Relaxed surfaces of NaSc6OsI12 (R-3)

Miller indices refer to the conventional cell with roughly a = 15.0 Å, c = 10.5 Å. A slab's termination, or an adsorbate's site, needn't be the most stable one. Unless it was free, the lattice is the bulk crystal's, which may come from another functional.

A (11-20) slab (24 I, 2 Na, 2 Os and 12 Sc atoms), relaxed in r2SCAN:
40
Lattice="11.2096 0 0 2.2129 16.4688 0 0 0 22.9715" pbc="T T F"
I 8.071 4.799 7.506
I 3.572 13.033 7.506
I 11.184 2.266 8.564
I 6.685 10.5 8.564
I 7.264 1.126 9.107
I 2.765 9.36 9.107
Sc 10.186 4.815 9.53
Sc 5.687 13.05 9.53
I 9.798 7.731 9.725
I 5.3 15.965 9.725
Sc 6.95 3.92 9.985
Sc 2.451 12.154 9.985
I 5.838 6.732 10.386
I 12.549 14.967 10.386
Sc 9.613 1.537 10.887
I 1.618 5.162 10.888
Sc 5.115 9.771 10.887
I 8.33 13.397 10.888
Na 5.605 0 11.486
Os 8.96 4.117 11.486
Na 1.106 8.234 11.486
Os 4.462 12.352 11.486
I 5.093 3.072 12.083
Sc 8.308 6.698 12.085
I 11.804 11.306 12.083
Sc 3.809 14.932 12.085
I 0.873 1.502 12.586
I 7.585 9.736 12.586
Sc 10.971 4.315 12.987
Sc 6.473 12.549 12.987
I 8.123 0.503 13.247
I 3.625 8.738 13.247
Sc 7.735 3.419 13.442
Sc 3.237 11.653 13.442
I 10.657 7.109 13.864
I 6.159 15.343 13.864
I 6.737 5.969 14.408
I 2.239 14.203 14.408
I 9.85 3.436 15.465
I 5.352 11.67 15.465

A (11-20) slab (24 I, 2 Na, 2 Os and 12 Sc atoms), relaxed in r2SCAN:
40
Lattice="11.2096 0 0 2.2129 16.4688 0 0 0 22.9715" pbc="T T F"
I 8.085 4.797 7.515
I 3.586 13.031 7.515
I 11.185 2.272 8.561
I 6.687 10.507 8.561
I 7.266 1.162 9.141
I 2.768 9.397 9.141
Sc 10.268 4.853 9.459
Sc 5.769 13.087 9.459
I 9.811 7.738 9.706
I 5.313 15.972 9.706
Sc 6.92 3.942 10.026
Sc 2.422 12.176 10.026
I 5.849 6.713 10.399
I 12.56 14.947 10.399
I 1.674 5.192 10.849
I 8.385 13.426 10.849
Sc 9.586 1.662 10.933
Sc 5.088 9.896 10.933
Na 5.605 0 11.486
Os 8.96 4.117 11.486
Na 1.106 8.234 11.486
Os 4.462 12.352 11.486
Sc 8.335 6.572 12.039
Sc 3.837 14.807 12.039
I 5.038 3.043 12.123
I 11.749 11.277 12.123
I 0.863 1.522 12.573
I 7.574 9.756 12.573
Sc 11.001 4.293 12.945
Sc 6.502 12.527 12.945
I 8.109 0.497 13.265
I 3.611 8.731 13.265
Sc 7.653 3.382 13.513
Sc 3.155 11.616 13.513
I 10.654 7.072 13.831
I 6.156 15.306 13.831
I 6.736 5.962 14.411
I 2.238 14.196 14.411
I 9.836 3.438 15.457
I 5.338 11.672 15.457

A (11-20) slab with CO added as an adsorbate (1 C, 24 I, 2 Na, 1 O, 2 Os and 12 Sc atoms), relaxed in r2SCAN with the first 26 atoms held:
42
Lattice="11.2096 0 0 2.2129 16.4688 0 0 0 22.9715" pbc="T T F"
I 8.085 4.797 6.265
I 3.586 13.031 6.265
I 11.185 2.272 7.311
I 6.687 10.507 7.311
I 7.266 1.162 7.891
I 2.768 9.397 7.891
Sc 10.268 4.853 8.209
Sc 5.769 13.087 8.209
I 9.811 7.738 8.456
I 5.313 15.972 8.456
Sc 6.92 3.942 8.776
Sc 2.422 12.176 8.776
I 5.849 6.713 9.149
I 12.56 14.947 9.149
I 1.674 5.192 9.599
I 8.385 13.426 9.599
Sc 9.586 1.662 9.683
Sc 5.088 9.896 9.683
Na 5.605 0 10.236
Os 8.96 4.117 10.236
Na 1.106 8.234 10.236
Os 4.462 12.352 10.236
Sc 8.335 6.572 10.789
Sc 3.837 14.807 10.789
I 5.038 3.043 10.873
I 11.749 11.277 10.873
I 0.852 1.491 11.323
I 7.566 9.753 11.325
Sc 11.034 4.295 11.738
Sc 6.503 12.526 11.696
I 8.113 0.498 12.017
I 3.612 8.725 12.02
Sc 7.655 3.384 12.254
Sc 3.154 11.615 12.262
I 10.623 7.107 12.592
I 6.155 15.305 12.588
C 1.79 4.506 13.133
I 6.726 5.96 13.159
I 2.235 14.192 13.163
O 2.688 4.619 13.802
I 9.798 3.428 14.236
I 5.339 11.667 14.205

A (11-20) slab with CO added as an adsorbate (1 C, 24 I, 2 Na, 1 O, 2 Os and 12 Sc atoms), relaxed in r2SCAN with the first 26 atoms held:
42
Lattice="11.2096 0 0 2.2129 16.4688 0 0 0 22.9715" pbc="T T F"
I 8.085 4.797 6.265
I 3.586 13.031 6.265
I 11.185 2.272 7.311
I 6.687 10.507 7.311
I 7.266 1.162 7.891
I 2.768 9.397 7.891
Sc 10.268 4.853 8.209
Sc 5.769 13.087 8.209
I 9.811 7.738 8.456
I 5.313 15.972 8.456
Sc 6.92 3.942 8.776
Sc 2.422 12.176 8.776
I 5.849 6.713 9.149
I 12.56 14.947 9.149
I 1.674 5.192 9.599
I 8.385 13.426 9.599
Sc 9.586 1.662 9.683
Sc 5.088 9.896 9.683
Na 5.605 0 10.236
Os 8.96 4.117 10.236
Na 1.106 8.234 10.236
Os 4.462 12.352 10.236
Sc 8.335 6.572 10.789
Sc 3.837 14.807 10.789
I 5.038 3.043 10.873
I 11.749 11.277 10.873
I 0.862 1.524 11.322
I 7.575 9.752 11.323
Sc 11.003 4.292 11.694
Sc 6.498 12.528 11.689
I 8.114 0.497 12.017
I 3.636 8.707 12.001
Sc 7.653 3.381 12.262
Sc 3.14 11.602 12.306
I 10.655 7.074 12.588
I 6.154 15.307 12.586
I 6.739 5.96 13.164
I 2.243 14.23 13.164
I 9.84 3.436 14.206
C 1.861 10.877 14.234
I 5.374 11.673 14.219
O 12.48 10.554 15.135

A (11-20) slab with CO added as an adsorbate (1 C, 24 I, 2 Na, 1 O, 2 Os and 12 Sc atoms), relaxed in r2SCAN with the first 26 atoms held:
42
Lattice="11.2096 0 0 2.2129 16.4688 0 0 0 22.9715" pbc="T T F"
I 8.085 4.797 6.265
I 3.586 13.031 6.265
I 11.185 2.272 7.311
I 6.687 10.507 7.311
I 7.266 1.162 7.891
I 2.768 9.397 7.891
Sc 10.268 4.853 8.209
Sc 5.769 13.087 8.209
I 9.811 7.738 8.456
I 5.313 15.972 8.456
Sc 6.92 3.942 8.776
Sc 2.422 12.176 8.776
I 5.849 6.713 9.149
I 12.56 14.947 9.149
I 1.674 5.192 9.599
I 8.385 13.426 9.599
Sc 9.586 1.662 9.683
Sc 5.088 9.896 9.683
Na 5.605 0 10.236
Os 8.96 4.117 10.236
Na 1.106 8.234 10.236
Os 4.462 12.352 10.236
Sc 8.335 6.572 10.789
Sc 3.837 14.807 10.789
I 5.038 3.043 10.873
I 11.749 11.277 10.873
I 0.845 1.494 11.322
I 7.567 9.755 11.325
Sc 11.025 4.302 11.728
Sc 6.503 12.528 11.695
I 8.108 0.494 12.015
I 3.61 8.725 12.022
Sc 7.653 3.383 12.257
Sc 3.153 11.615 12.261
I 10.622 7.099 12.587
I 6.154 15.307 12.588
O 1.92 4.484 13.144
I 6.722 5.963 13.155
I 2.237 14.192 13.164
C 2.863 4.483 13.769
I 9.797 3.433 14.222
I 5.338 11.668 14.206

A (11-20) slab with CO added as an adsorbate (1 C, 24 I, 2 Na, 1 O, 2 Os and 12 Sc atoms), relaxed in r2SCAN with the first 26 atoms held:
42
Lattice="11.2096 0 0 2.2129 16.4688 0 0 0 22.9715" pbc="T T F"
I 8.085 4.797 6.265
I 3.586 13.031 6.265
I 11.185 2.272 7.311
I 6.687 10.507 7.311
I 7.266 1.162 7.891
I 2.768 9.397 7.891
Sc 10.268 4.853 8.209
Sc 5.769 13.087 8.209
I 9.811 7.738 8.456
I 5.313 15.972 8.456
Sc 6.92 3.942 8.776
Sc 2.422 12.176 8.776
I 5.849 6.713 9.149
I 12.56 14.947 9.149
I 1.674 5.192 9.599
I 8.385 13.426 9.599
Sc 9.586 1.662 9.683
Sc 5.088 9.896 9.683
Na 5.605 0 10.236
Os 8.96 4.117 10.236
Na 1.106 8.234 10.236
Os 4.462 12.352 10.236
Sc 8.335 6.572 10.789
Sc 3.837 14.807 10.789
I 5.038 3.043 10.873
I 11.749 11.277 10.873
I 0.861 1.522 11.323
I 7.571 9.757 11.324
Sc 11.001 4.293 11.695
Sc 6.5 12.528 11.698
I 8.109 0.496 12.013
I 3.61 8.733 12.014
Sc 7.653 3.38 12.263
Sc 3.155 11.617 12.264
I 10.654 7.072 12.581
I 6.155 15.308 12.583
I 6.737 5.96 13.161
I 2.236 14.196 13.159
I 9.837 3.437 14.206
I 5.335 11.676 14.215
O 8.232 15.046 18.549
C 8.877 14.531 19.315
